Al2Ga2GeSb2Te (C2)

This crystal was derived from Ga4GeSb2Te (I-42m; itself a constructed crystal) by replacing 50% of the Ga by Al in an ordered pattern.

HSE06: hybrid DFT (our DFT code), gave the structure
r2SCAN: meta-GGA DFT (our DFT code), relaxed for itself
HISS+SOC: hybrid DFT (our DFT code), relaxed for itself
MACE-MPA-0: machine-learned potential, relaxed for itself

Computing times, on virtual CPUs of a shared AMD EPYC server
Method | k-points | One run
HSE06 (our DFT code) | 4×4×4 | 95 s on 2 CPUs
r2SCAN (our DFT code) | 5×5×5 | 1.7 min on 1 CPU
r2SCAN+D3(BJ) (our DFT code) | 5×5×5 | 59 s on 1 CPU
MS0 (VASP) | 5×5×5 | not given
HISS+SOC (our DFT code) | 3×3×3 | 3.2 min on 8 CPUs
MACE-MPA-0 | n/a | under 1 s on 1 CPU
One run is the wall time to compute the 8-atom cell from scratch, at fixed geometry with those k-points, plus any analysis of its bands, orbitals and charges, which differs between methods. Semilocal runs correct the energies, forces and stresses of HSE06 (our DFT code) and HISS+SOC (our DFT code) for a coarse k-mesh, and a single run's time leaves them out.

HISS is a doubly range-separated hybrid on PBE, with exact exchange only at middle range.

Property | HSE06 | r2SCAN | HISS+SOC | MACE-MPA-0
Band gap (eV) | 1.27 | 0.98 | 1.35 | n/a
Formation energy (eV/atom) | −0.262 | −0.248 | n/a | −0.162
Volume per atom (Å³) | 28.02 | 27.96 | 27.57 | 28.59
Bulk modulus (GPa) | n/a | n/a | 58 | 49
Harmonic-mean electron mass (m_e) | n/a | 0.164 | n/a | n/a
Harmonic-mean hole mass (m_e) | n/a | 0.24 | n/a | n/a

In HSE06 the gap is indirect. WC in the program Quantum ESPRESSO disagrees on the band gap, giving 0.57 eV. PBEsol in our DFT code disagrees on the band gap, giving 0.62 eV.

At 0 K, HSE06 finds no imaginary vibration at the zone centre.

data_Al2Ga2GeSb2Te
_symmetry_space_group_name_H-M 'C2'
_symmetry_Int_Tables_number 5
_cell_length_a 13.556
_cell_length_b 6.073
_cell_length_c 6.074
_cell_angle_alpha 90
_cell_angle_beta 116.29
_cell_angle_gamma 90
loop_
_atom_site_label
_atom_site_fract_x
_atom_site_fract_y
_atom_site_fract_z
Al1 0.1209 0.7704 0.3566
Ga1 0.3763 0.7278 0.0982
Ge1 0 0.9973 0
Sb1 0.25 0.0043 0.7496
Te1 0 0.4978 0.5

Al has 1 Ge at 2.48, 2 Sb at 2.66 and 1 Te at 2.73 Å; Ga has 1 Ge at 2.45, 2 Sb at 2.65 and 1 Te at 2.80 Å.